Relaxed structures from a DFT study of the coincidence interface of Al(111) with Ti-terminated TiN(111)

They can include metastable forms and reference structures, such as a clean host or a free molecule. Learned potentials proposed many of the starting structures, and made any amorphous part.

A slab (Al49N36Ti48), relaxed in r2SCAN with the first 24 atoms held:
133
Lattice="9.8873 2.4465 0 -7.0623 7.3394 0 0 0 29.2971" pbc="T T F"
N 3.299 0.822 22.07
N 0.474 1.638 22.07
N 8.242 2.045 22.07
N -2.351 2.453 22.07
N 5.417 2.861 22.07
N 2.593 3.676 22.07
N -0.232 4.492 22.07
N -3.057 5.307 22.07
N 4.711 5.715 22.07
N -5.882 6.123 22.07
N 1.886 6.53 22.07
N -0.939 7.346 22.07
Ti 0.003 0.007 23.293
Ti 4.947 1.23 23.293
Ti 2.122 2.045 23.293
Ti -0.703 2.861 23.293
Ti 7.065 3.269 23.293
Ti -3.528 3.676 23.293
Ti 4.24 4.084 23.293
Ti 1.416 4.899 23.293
Ti -1.409 5.715 23.293
Ti -4.234 6.53 23.293
Ti 3.534 6.938 23.293
Ti 0.709 7.754 23.293
Al 0.698 2.868 6.841
Al 3.546 2.867 6.841
Al -4.941 7.74 6.841
Al -2.127 2.855 6.916
Al 6.349 2.853 6.897
Al 9.172 2.851 6.854
Al -3.517 5.3 6.916
Al -0.691 5.302 6.897
Al 2.119 5.323 6.854
Al 4.947 5.32 6.916
Al -2.101 7.748 6.854
Al 0.709 7.754 6.869
Al 3.533 7.767 6.897
Al 2.122 2.045 9.065
Al -0.702 2.008 9.167
Al 4.911 2.028 9.184
Al 7.765 2.038 9.164
Al -2.083 4.461 9.227
Al 0.742 4.469 9.184
Al 3.501 4.51 9.167
Al 6.316 4.479 9.227
Al -0.694 6.936 9.164
Al 2.119 6.948 9.164
Al -6.35 6.978 9.184
Al -3.496 6.958 9.167
Al 4.957 6.982 9.227
Al 7.755 3.659 11.417
Al -2.092 6.117 11.417
Al 0.673 6.06 11.413
Al 3.527 6.146 11.417
Al -0.74 8.632 11.413
Al 2.195 8.569 11.413
Al -0.438 3.39 11.462
Al 4.566 3.589 11.462
Al -3.528 3.676 11.505
Al -4.826 6.496 11.462
Al 2.122 2.045 11.651
Al 0.426 1.662 13.721
Al 2.638 3.705 13.721
Al -3.761 8.108 13.721
Al 8.227 2.067 13.757
Al -2.3 2.494 13.776
Al 5.48 2.78 13.789
Al -0.194 4.586 13.789
Al -3.118 5.331 13.776
Al 4.721 5.65 13.776
Al 1.913 6.533 13.757
Al -0.95 7.322 13.757
Al 3.904 8.555 13.789
Ti 0.003 0.014 15.972
Ti 4.94 1.226 15.972
Ti 2.122 2.045 15.968
Ti -0.701 2.867 15.976
Ti 7.068 3.272 15.975
Ti -3.528 3.676 15.973
Ti 4.245 4.08 15.976
Ti 1.422 4.896 15.972
Ti -1.414 5.715 15.975
Ti -4.24 6.529 15.976
Ti 3.536 6.934 15.975
Ti 0.709 7.754 15.967
N 1.65 0.417 17.136
N -1.174 1.233 17.141
N 6.592 1.637 17.137
N 3.767 2.451 17.136
N 0.948 3.268 17.136
N -1.881 4.084 17.143
N 5.889 4.492 17.143
N -4.705 4.899 17.143
N 3.066 5.305 17.141
N 0.24 6.121 17.137
N -2.59 6.937 17.141
N 2.358 8.164 17.137
Ti 3.298 0.824 18.352
Ti 0.475 1.637 18.352
Ti 8.243 2.045 18.352
Ti -2.35 2.453 18.354
Ti 5.416 2.859 18.353
Ti 2.592 3.675 18.352
Ti -0.231 4.491 18.353
Ti -3.058 5.308 18.354
Ti 4.711 5.714 18.354
Ti -5.883 6.124 18.353
Ti 1.886 6.53 18.352
Ti -0.939 7.346 18.352
N 0.002 0.007 19.616
N 4.947 1.229 19.616
N 2.122 2.045 19.617
N -0.703 2.861 19.617
N 7.065 3.268 19.616
N -3.528 3.676 19.617
N 4.241 4.084 19.617
N 1.416 4.9 19.616
N -1.409 5.715 19.616
N -4.235 6.53 19.617
N 3.534 6.938 19.616
N 0.709 7.754 19.615
Ti 1.651 0.414 20.893
Ti -1.174 1.23 20.893
Ti 6.595 1.638 20.893
Ti 3.77 2.453 20.893
Ti 0.945 3.269 20.893
Ti -1.88 4.084 20.894
Ti 5.889 4.492 20.894
Ti -4.705 4.899 20.894
Ti 3.063 5.307 20.893
Ti 0.238 6.123 20.893
Ti -2.587 6.938 20.893
Ti 2.357 8.161 20.893

A slab (Al50N36Ti48), relaxed in r2SCAN with the first 24 atoms held:
134
Lattice="9.8873 2.4465 0 -7.0623 7.3394 0 0 0 29.2971" pbc="T T F"
N 0.439 1.608 22.07
N 5.382 2.831 22.07
N 2.557 3.647 22.07
N -0.268 4.462 22.07
N 7.501 4.87 22.07
N -3.093 5.278 22.07
N 4.676 5.686 22.07
N 1.851 6.501 22.07
N -0.974 7.317 22.07
N -3.799 8.132 22.07
N 3.97 8.54 22.07
N 1.145 9.355 22.07
Ti 2.086 2.016 23.293
Ti -0.738 2.831 23.293
Ti 7.03 3.239 23.293
Ti 4.205 4.055 23.293
Ti 1.38 4.87 23.293
Ti -1.445 5.686 23.293
Ti 6.324 6.093 23.293
Ti -4.27 6.501 23.293
Ti 3.499 6.909 23.293
Ti 0.674 7.724 23.293
Ti -2.151 8.54 23.293
Ti 2.793 9.763 23.293
Al 0.388 2.606 6.737
Al 3.23 2.605 6.723
Al 6.073 2.608 6.745
Al 8.902 2.6 6.737
Al -3.822 5.043 6.741
Al -1.002 5.075 6.749
Al 1.817 5.057 6.712
Al -5.234 7.494 6.705
Al -2.407 7.508 6.724
Al 0.415 7.508 6.739
Al 3.243 7.477 6.727
Al -2.414 2.615 6.774
Al 4.666 5.04 6.764
Al 1.815 1.792 8.999
Al 4.666 1.808 9.045
Al 0.416 4.257 9.047
Al 3.226 4.255 9.042
Al -3.802 6.683 9.017
Al 1.825 6.684 9.039
Al 3.236 9.105 9.032
Al -1.017 1.78 9.083
Al -2.393 4.245 9.102
Al 6.089 4.219 9.134
Al -0.971 6.697 9.057
Al 4.658 6.68 9.061
Al 0.427 9.151 9.075
Al 3.223 1.002 11.207
Al 0.386 0.902 11.264
Al 1.762 3.407 11.282
Al 4.581 3.48 11.344
Al -5.146 5.83 11.289
Al -2.339 5.969 11.328
Al 1.868 8.284 11.338
Al -1.035 3.319 11.397
Al 6.124 5.848 11.421
Al 0.404 5.864 11.369
Al 3.207 5.868 11.353
Al -0.924 8.496 11.366
Al 5.443 2.73 13.746
Al 7.5 4.895 13.705
Al 1.157 9.353 13.714
Al 0.475 1.689 13.776
Al 2.599 3.645 13.785
Al -0.232 4.52 13.765
Al -3.187 5.287 13.772
Al 4.619 5.66 13.756
Al 1.836 6.499 13.752
Al -0.982 7.249 13.76
Al -3.806 8.103 13.817
Al 3.91 8.562 13.785
Ti 7.039 3.245 15.937
Ti 2.087 2.018 15.991
Ti -0.743 2.839 15.967
Ti 4.215 4.046 15.971
Ti 1.384 4.871 15.989
Ti -1.452 5.682 15.981
Ti 6.32 6.089 15.963
Ti -4.275 6.499 15.995
Ti 3.498 6.906 15.981
Ti 0.674 7.727 15.973
Ti -2.147 8.537 15.983
Ti 2.791 9.77 15.977
N 3.737 2.422 17.142
N 0.907 3.241 17.141
N 8.677 3.652 17.132
N -1.92 4.053 17.137
N 5.859 4.459 17.133
N 3.033 5.274 17.139
N 0.201 6.095 17.137
N -2.623 6.908 17.144
N 5.145 7.312 17.142
N -5.449 7.726 17.144
N 2.321 8.134 17.135
N -0.499 8.953 17.133
Ti 5.386 2.831 18.348
Ti 7.501 4.868 18.345
Ti 1.144 9.357 18.347
Ti 0.439 1.61 18.354
Ti 2.56 3.647 18.356
Ti -0.268 4.462 18.355
Ti -3.093 5.275 18.355
Ti 4.675 5.685 18.352
Ti 1.85 6.503 18.355
Ti -0.973 7.315 18.354
Ti -3.798 8.132 18.359
Ti 3.967 8.541 18.356
N 2.086 2.016 19.618
N -0.74 2.832 19.616
N 7.031 3.24 19.614
N 4.207 4.054 19.616
N 1.38 4.87 19.616
N -1.445 5.687 19.617
N 6.324 6.092 19.616
N -4.27 6.5 19.618
N 3.5 6.907 19.617
N 0.675 7.726 19.615
N -2.149 8.541 19.617
N 2.792 9.763 19.616
Ti 3.735 2.424 20.894
Ti 0.909 3.239 20.894
Ti 8.678 3.647 20.891
Ti -1.916 4.054 20.893
Ti 5.853 4.462 20.891
Ti 3.028 5.278 20.894
Ti 0.203 6.093 20.894
Ti -2.622 6.909 20.895
Ti 5.147 7.316 20.894
Ti -5.447 7.724 20.895
Ti 2.322 8.132 20.894
Ti -0.503 8.948 20.892

A slab (Al51N36Ti48), relaxed in r2SCAN with the first 24 atoms held:
135
Lattice="9.8873 2.4465 0 -7.0623 7.3394 0 0 0 29.2971" pbc="T T F"
N 3.308 0.831 22.07
N 0.483 1.646 22.07
N 8.252 2.054 22.07
N -2.342 2.462 22.07
N 5.427 2.87 22.07
N 2.602 3.685 22.07
N -0.223 4.501 22.07
N -3.048 5.316 22.07
N 4.721 5.724 22.07
N -5.873 6.132 22.07
N 1.896 6.539 22.07
N -0.929 7.355 22.07
Ti 0.012 0.015 23.293
Ti 4.956 1.239 23.293
Ti 2.131 2.054 23.293
Ti -0.694 2.87 23.293
Ti 7.075 3.277 23.293
Ti -3.519 3.685 23.293
Ti 4.25 4.093 23.293
Ti 1.425 4.908 23.293
Ti -1.4 5.724 23.293
Ti -4.225 6.539 23.293
Ti 3.544 6.947 23.293
Ti 0.719 7.763 23.293
Al 1.209 1.246 6.675
Al 4.026 1.234 6.676
Al -3.058 3.693 6.67
Al -0.233 3.677 6.676
Al 2.602 3.685 6.684
Al 5.411 3.698 6.675
Al 8.245 3.689 6.661
Al -4.449 6.136 6.67
Al -1.637 6.119 6.67
Al 1.186 6.111 6.675
Al 4.013 6.144 6.676
Al -0.223 8.57 6.661
Al 2.609 8.582 6.661
Al -0.218 0.439 8.97
Al -1.648 2.891 8.997
Al 1.191 2.879 9.036
Al 4.006 2.866 9.036
Al 6.823 2.866 8.97
Al -3.048 5.316 9.008
Al -0.228 5.31 9.014
Al 2.609 5.31 9.036
Al 5.424 5.324 9.014
Al -1.648 7.741 8.997
Al -4.452 7.761 9.014
Al 1.201 7.75 8.97
Al 4.039 7.763 8.997
Al 8.252 2.054 11.167
Al 5.432 1.991 11.27
Al -0.28 2.081 11.27
Al -1.662 4.484 11.333
Al 6.788 4.471 11.258
Al -3.02 6.932 11.333
Al -0.172 6.917 11.258
Al -5.873 7.006 11.258
Al 2.654 6.983 11.27
Al 5.426 6.978 11.333
Al 2.577 2.058 11.365
Al 1.205 4.52 11.365
Al 4.024 4.477 11.365
Al 2.602 3.685 13.737
Al -3.048 5.316 13.734
Al 0.539 1.563 13.759
Al 8.252 2.054 13.802
Al -2.288 2.489 13.763
Al 5.471 2.959 13.759
Al -0.262 4.479 13.751
Al 4.721 5.768 13.751
Al 1.796 6.533 13.759
Al -0.98 7.388 13.763
Al -3.716 8.147 13.751
Al 4.011 8.518 13.763
Ti 0.016 0.011 15.983
Ti 4.957 1.248 15.976
Ti 2.137 2.055 15.968
Ti -0.686 2.864 15.976
Ti 7.077 3.282 15.983
Ti -3.519 3.685 15.976
Ti 4.246 4.098 15.968
Ti 1.423 4.903 15.968
Ti -1.4 5.724 15.976
Ti -4.225 6.539 15.976
Ti 3.535 6.943 15.976
Ti 0.714 7.762 15.983
N 1.663 0.424 17.137
N -1.162 1.237 17.139
N 6.604 1.649 17.139
N 3.78 2.466 17.137
N 0.957 3.275 17.137
N -1.869 4.091 17.133
N 5.896 4.503 17.137
N -4.699 4.908 17.133
N 3.069 5.315 17.137
N 0.247 6.129 17.137
N -2.576 6.95 17.133
N 2.364 8.169 17.139
Ti 3.309 0.831 18.35
Ti 2.602 3.685 18.348
Ti -0.223 4.5 18.35
Ti 4.721 5.724 18.35
Ti 0.484 1.646 18.351
Ti 8.252 2.054 18.354
Ti -2.341 2.463 18.352
Ti 5.427 2.871 18.351
Ti -3.048 5.316 18.35
Ti -5.872 6.13 18.352
Ti 1.895 6.539 18.351
Ti -0.93 7.355 18.352
N 0.013 0.015 19.616
N 4.956 1.239 19.615
N 2.132 2.054 19.614
N -0.693 2.869 19.615
N 7.074 3.278 19.616
N -3.519 3.685 19.614
N 4.249 4.093 19.614
N 1.425 4.907 19.614
N -1.4 5.723 19.614
N -4.224 6.54 19.614
N 3.543 6.947 19.615
N 0.718 7.762 19.616
Ti 1.661 0.423 20.893
Ti -1.164 1.239 20.894
Ti 6.604 1.646 20.894
Ti 3.779 2.462 20.893
Ti 0.954 3.277 20.893
Ti -1.871 4.093 20.893
Ti 5.898 4.501 20.893
Ti -4.696 4.908 20.893
Ti 3.073 5.316 20.893
Ti 0.248 6.131 20.893
Ti -2.577 6.947 20.893
Ti 2.367 8.17 20.894

A slab (Al51N36Ti48), relaxed in r2SCAN with the first 24 atoms held:
135
Lattice="9.8873 2.4465 0 -7.0623 7.3394 0 0 0 29.2971" pbc="T T F"
N 0.479 1.629 22.07
N -2.345 2.445 22.07
N 5.423 2.853 22.07
N 2.598 3.668 22.07
N -0.227 4.484 22.07
N -3.052 5.299 22.07
N 4.717 5.707 22.07
N -5.877 6.115 22.07
N 1.892 6.522 22.07
N -0.933 7.338 22.07
N -3.758 8.153 22.07
N 1.186 9.376 22.07
Ti 2.127 2.037 23.293
Ti -0.698 2.853 23.293
Ti 7.071 3.26 23.293
Ti -3.523 3.668 23.293
Ti 4.246 4.076 23.293
Ti 1.421 4.891 23.293
Ti -1.404 5.707 23.293
Ti -4.229 6.522 23.293
Ti 3.54 6.93 23.293
Ti -7.054 7.338 23.293
Ti 0.715 7.745 23.293
Ti -2.11 8.561 23.293
Al 1.431 0.823 6.663
Al -2.827 3.279 6.675
Al -0.002 3.261 6.668
Al 2.839 3.261 6.68
Al 5.655 3.264 6.68
Al 8.471 3.265 6.663
Al -4.223 5.716 6.668
Al -1.404 5.707 6.674
Al 1.41 5.688 6.675
Al 4.244 5.702 6.68
Al 0.013 8.144 6.668
Al 2.836 8.14 6.663
Al -2.794 8.153 6.675
Al 4.246 2.447 9.039
Al 7.056 2.431 8.996
Al -1.42 2.459 8.988
Al 1.417 2.465 8.996
Al -2.805 4.895 9.012
Al 0 4.899 9.012
Al 2.835 4.891 9.039
Al 5.657 4.89 9.039
Al -7.054 7.338 8.953
Al -4.208 7.344 8.988
Al -1.406 7.326 9.012
Al 1.417 7.317 8.988
Al 4.265 7.331 8.996
Al -0.036 1.627 11.201
Al -5.621 6.562 11.201
Al 1.445 8.931 11.201
Al 5.671 1.593 11.325
Al 2.798 1.674 11.296
Al 7.05 4.022 11.296
Al -1.446 4.065 11.326
Al 1.383 4.084 11.325
Al 0.039 6.491 11.326
Al 2.89 6.531 11.296
Al -2.804 6.564 11.326
Al 5.684 6.551 11.325
Al 4.246 4.076 11.398
Al 5.475 2.894 13.743
Al 2.608 3.603 13.743
Al -0.216 4.491 13.747
Al -3.05 5.286 13.747
Al 4.655 5.731 13.743
Al -0.945 7.343 13.747
Al 0.524 1.607 13.787
Al 8.245 2.087 13.787
Al -2.295 2.52 13.757
Al 1.801 6.528 13.757
Al -3.718 8.071 13.757
Al 3.969 8.534 13.787
Ti 4.956 1.227 15.97
Ti 2.135 2.032 15.977
Ti -0.694 2.853 15.981
Ti 7.071 3.269 15.977
Ti -3.529 3.668 15.97
Ti 4.246 4.076 15.963
Ti 1.424 4.885 15.97
Ti -1.404 5.707 15.977
Ti -4.23 6.519 15.981
Ti 3.532 6.926 15.977
Ti -7.054 7.338 15.987
Ti 0.712 7.749 15.981
N -1.168 1.224 17.14
N 6.601 1.634 17.136
N 3.779 2.446 17.137
N 0.954 3.257 17.136
N -1.877 4.076 17.133
N 5.892 4.486 17.137
N -4.704 4.89 17.136
N 3.068 5.296 17.137
N 0.245 6.113 17.133
N -2.58 6.932 17.133
N -5.404 7.744 17.14
N 2.361 8.153 17.14
Ti 5.423 2.853 18.349
Ti 2.598 3.668 18.349
Ti 4.717 5.707 18.349
Ti 0.48 1.629 18.353
Ti -2.345 2.446 18.351
Ti -0.227 4.484 18.351
Ti -3.051 5.299 18.351
Ti -5.877 6.114 18.353
Ti 1.891 6.522 18.351
Ti -0.933 7.338 18.351
Ti -3.757 8.152 18.351
Ti 1.185 9.377 18.353
N 2.129 2.037 19.615
N -0.698 2.853 19.615
N 7.07 3.261 19.615
N -3.524 3.668 19.614
N 4.246 4.076 19.614
N 1.421 4.89 19.614
N -1.404 5.707 19.614
N -4.228 6.522 19.615
N 3.539 6.929 19.615
N -7.054 7.338 19.617
N 0.715 7.745 19.615
N -2.109 8.562 19.614
Ti -1.168 1.222 20.894
Ti 3.775 2.445 20.892
Ti 0.95 3.26 20.893
Ti -1.875 4.076 20.893
Ti 5.894 4.484 20.892
Ti -4.7 4.891 20.893
Ti 3.069 5.299 20.892
Ti 0.244 6.114 20.893
Ti -2.581 6.93 20.893
Ti -5.406 7.745 20.894
Ti 2.363 8.153 20.894
Ti -0.462 8.969 20.893

A slab (Al51N36Ti48), relaxed in r2SCAN with the first 24 atoms held:
135
Lattice="9.8873 2.4465 0 -7.0623 7.3394 0 0 0 29.2971" pbc="T T F"
N 0.479 1.629 22.07
N -2.345 2.445 22.07
N 5.423 2.853 22.07
N 2.598 3.668 22.07
N -0.227 4.484 22.07
N -3.052 5.299 22.07
N 4.717 5.707 22.07
N -5.877 6.115 22.07
N 1.892 6.522 22.07
N -0.933 7.338 22.07
N -3.758 8.153 22.07
N 1.186 9.376 22.07
Ti 2.127 2.037 23.293
Ti -0.698 2.853 23.293
Ti 7.071 3.26 23.293
Ti -3.523 3.668 23.293
Ti 4.246 4.076 23.293
Ti 1.421 4.891 23.293
Ti -1.404 5.707 23.293
Ti -4.229 6.522 23.293
Ti 3.54 6.93 23.293
Ti -7.054 7.338 23.293
Ti 0.715 7.745 23.293
Ti -2.11 8.561 23.293
Al 0.977 0.859 6.673
Al -0.452 3.291 6.676
Al 2.379 3.288 6.686
Al 5.2 3.313 6.686
Al 8.017 3.307 6.667
Al -1.844 5.74 6.675
Al 0.972 5.725 6.667
Al 3.8 5.743 6.673
Al -4.661 5.756 6.666
Al 6.619 5.758 6.675
Al -3.251 8.191 6.685
Al -0.446 8.192 6.673
Al 2.385 8.192 6.66
Al -1.86 2.5 9.005
Al 0.968 2.495 9.027
Al 6.607 2.482 9.004
Al 9.435 2.5 8.969
Al -3.252 4.928 9.006
Al -0.451 4.919 9.006
Al 2.393 4.919 9.01
Al 5.221 4.929 9.026
Al -4.671 7.388 9.008
Al -1.863 7.366 9.023
Al 0.965 7.358 8.969
Al 3.819 7.379 8.972
Al 3.797 2.484 9.062
Al -6.111 6.602 11.208
Al 2.429 6.566 11.208
Al 0.953 8.972 11.199
Al -0.504 1.664 11.281
Al 0.993 4.109 11.318
Al 6.6 4.098 11.312
Al -0.402 6.51 11.282
Al -3.266 6.581 11.318
Al 5.233 6.62 11.293
Al 5.204 1.615 11.36
Al 2.344 1.698 11.37
Al -1.856 4.112 11.353
Al 3.841 4.133 11.37
Al -2.307 2.479 13.745
Al 5.452 2.931 13.745
Al 2.528 3.649 13.743
Al -0.276 4.499 13.745
Al -3.045 5.257 13.744
Al -3.701 8.098 13.745
Al 0.515 1.58 13.764
Al 8.285 2.081 13.79
Al 4.669 5.705 13.763
Al 1.823 6.53 13.785
Al -0.92 7.385 13.766
Al 4.031 8.497 13.786
Ti 4.955 1.23 15.97
Ti 2.134 2.031 15.968
Ti -0.693 2.85 15.977
Ti 7.07 3.265 15.978
Ti -3.526 3.666 15.978
Ti 4.238 4.074 15.968
Ti 1.417 4.887 15.976
Ti -1.404 5.71 15.979
Ti -4.225 6.521 15.978
Ti 3.534 6.926 15.986
Ti -7.048 7.335 15.986
Ti 0.714 7.751 15.986
N -1.167 1.221 17.139
N 6.6 1.634 17.141
N 3.775 2.445 17.139
N 0.953 3.256 17.137
N -1.874 4.075 17.134
N 5.889 4.484 17.137
N -4.701 4.89 17.139
N 3.065 5.296 17.141
N 0.244 6.115 17.139
N -2.579 6.934 17.137
N -5.402 7.743 17.141
N 2.363 8.153 17.144
Ti 0.48 1.629 18.353
Ti -2.345 2.446 18.353
Ti 5.423 2.854 18.351
Ti 2.597 3.668 18.351
Ti -0.228 4.483 18.353
Ti -3.051 5.298 18.353
Ti 4.717 5.706 18.353
Ti -5.876 6.113 18.356
Ti 1.89 6.522 18.355
Ti -0.933 7.338 18.354
Ti -3.757 8.153 18.351
Ti 1.186 9.378 18.355
N 2.128 2.037 19.616
N -0.697 2.852 19.616
N 7.07 3.261 19.617
N -3.523 3.668 19.616
N 4.245 4.075 19.616
N 1.421 4.89 19.616
N -1.403 5.707 19.616
N -4.228 6.522 19.617
N 3.54 6.929 19.618
N -7.053 7.338 19.618
N 0.715 7.746 19.618
N -2.11 8.562 19.616
Ti -1.168 1.222 20.894
Ti 3.775 2.445 20.893
Ti 0.95 3.26 20.894
Ti -1.875 4.076 20.894
Ti 5.894 4.484 20.894
Ti -4.699 4.891 20.894
Ti 3.069 5.299 20.894
Ti 0.244 6.114 20.894
Ti -2.581 6.93 20.894
Ti -5.405 7.745 20.894
Ti 2.363 8.153 20.895
Ti -0.462 8.969 20.894

A slab (Al51N36Ti48), relaxed in r2SCAN with the first 24 atoms held:
135
Lattice="9.8873 2.4465 0 -7.0623 7.3394 0 0 0 29.2971" pbc="T T F"
N 3.319 0.831 22.07
N 0.494 1.647 22.07
N 8.262 2.055 22.07
N -2.331 2.462 22.07
N 5.437 2.87 22.07
N 2.612 3.686 22.07
N -0.213 4.501 22.07
N -3.038 5.317 22.07
N 4.731 5.724 22.07
N -5.862 6.132 22.07
N 1.906 6.54 22.07
N -0.919 7.355 22.07
Ti 0.023 0.016 23.293
Ti 4.966 1.239 23.293
Ti 2.142 2.055 23.293
Ti -0.683 2.87 23.293
Ti 7.085 3.278 23.293
Ti -3.508 3.686 23.293
Ti 4.26 4.093 23.293
Ti 1.435 4.909 23.293
Ti -1.39 5.724 23.293
Ti -4.215 6.54 23.293
Ti 3.554 6.948 23.293
Ti 0.729 7.763 23.293
Al 1.001 0.867 6.672
Al -0.426 3.301 6.674
Al 2.403 3.296 6.685
Al 5.226 3.321 6.684
Al 8.042 3.316 6.665
Al -1.818 5.749 6.674
Al 0.998 5.734 6.667
Al -4.636 5.765 6.666
Al 3.824 5.75 6.673
Al 6.645 5.767 6.675
Al -3.225 8.201 6.685
Al -0.421 8.2 6.671
Al 2.411 8.201 6.659
Al -1.835 2.508 9.003
Al 0.993 2.505 9.025
Al 6.632 2.491 9.002
Al 9.46 2.509 8.967
Al -3.226 4.936 9.005
Al -0.425 4.928 9.004
Al 2.418 4.927 9.01
Al 5.245 4.936 9.026
Al -4.646 7.397 9.006
Al -1.836 7.375 9.022
Al 0.991 7.366 8.968
Al 3.844 7.387 8.972
Al 3.821 2.492 9.061
Al -6.085 6.61 11.205
Al 2.455 6.574 11.209
Al 0.979 8.981 11.197
Al -0.479 1.673 11.279
Al 1.016 4.119 11.318
Al 6.625 4.105 11.311
Al -0.375 6.52 11.282
Al -3.241 6.59 11.316
Al 5.259 6.627 11.291
Al 5.229 1.623 11.359
Al 2.368 1.708 11.367
Al -1.831 4.121 11.352
Al 3.865 4.141 11.371
Al -2.29 2.497 13.744
Al 5.466 2.949 13.744
Al 2.543 3.665 13.742
Al -0.257 4.514 13.744
Al -3.029 5.271 13.742
Al -3.687 8.114 13.744
Al 0.53 1.6 13.764
Al 8.301 2.1 13.788
Al 4.681 5.721 13.762
Al 1.837 6.547 13.783
Al -0.904 7.4 13.764
Al 4.044 8.515 13.785
Ti 0.028 0.014 15.985
Ti 4.969 1.248 15.968
Ti 2.147 2.049 15.968
Ti -0.679 2.868 15.977
Ti 7.084 3.283 15.976
Ti -3.512 3.684 15.977
Ti 4.252 4.092 15.967
Ti 1.432 4.905 15.975
Ti -1.39 5.728 15.977
Ti -4.211 6.539 15.976
Ti 3.548 6.944 15.984
Ti 0.728 7.769 15.985
N 1.675 0.422 17.14
N -1.153 1.239 17.139
N 6.614 1.652 17.14
N 3.789 2.463 17.138
N 0.967 3.274 17.137
N -1.86 4.093 17.133
N 5.903 4.502 17.136
N -4.687 4.908 17.138
N 3.079 5.314 17.14
N 0.258 6.133 17.138
N -2.564 6.952 17.136
N 2.377 8.171 17.143
Ti 3.319 0.831 18.35
Ti 0.494 1.647 18.352
Ti 8.263 2.056 18.355
Ti -2.331 2.463 18.352
Ti 5.437 2.871 18.35
Ti 2.611 3.685 18.35
Ti -0.214 4.501 18.352
Ti -3.037 5.316 18.352
Ti 4.731 5.724 18.352
Ti -5.862 6.131 18.354
Ti 1.905 6.54 18.354
Ti -0.919 7.356 18.352
N 0.023 0.016 19.617
N 4.967 1.24 19.616
N 2.142 2.054 19.616
N -0.683 2.87 19.615
N 7.084 3.279 19.616
N -3.509 3.686 19.615
N 4.259 4.093 19.616
N 1.435 4.908 19.616
N -1.389 5.725 19.615
N -4.213 6.54 19.616
N 3.554 6.947 19.617
N 0.729 7.763 19.617
Ti 1.671 0.424 20.893
Ti -1.154 1.239 20.894
Ti 6.614 1.647 20.893
Ti 3.789 2.462 20.893
Ti 0.964 3.278 20.893
Ti -1.861 4.093 20.894
Ti 5.908 4.501 20.893
Ti -4.685 4.909 20.894
Ti 3.083 5.316 20.893
Ti 0.258 6.132 20.894
Ti -2.567 6.948 20.893
Ti 2.377 8.171 20.894
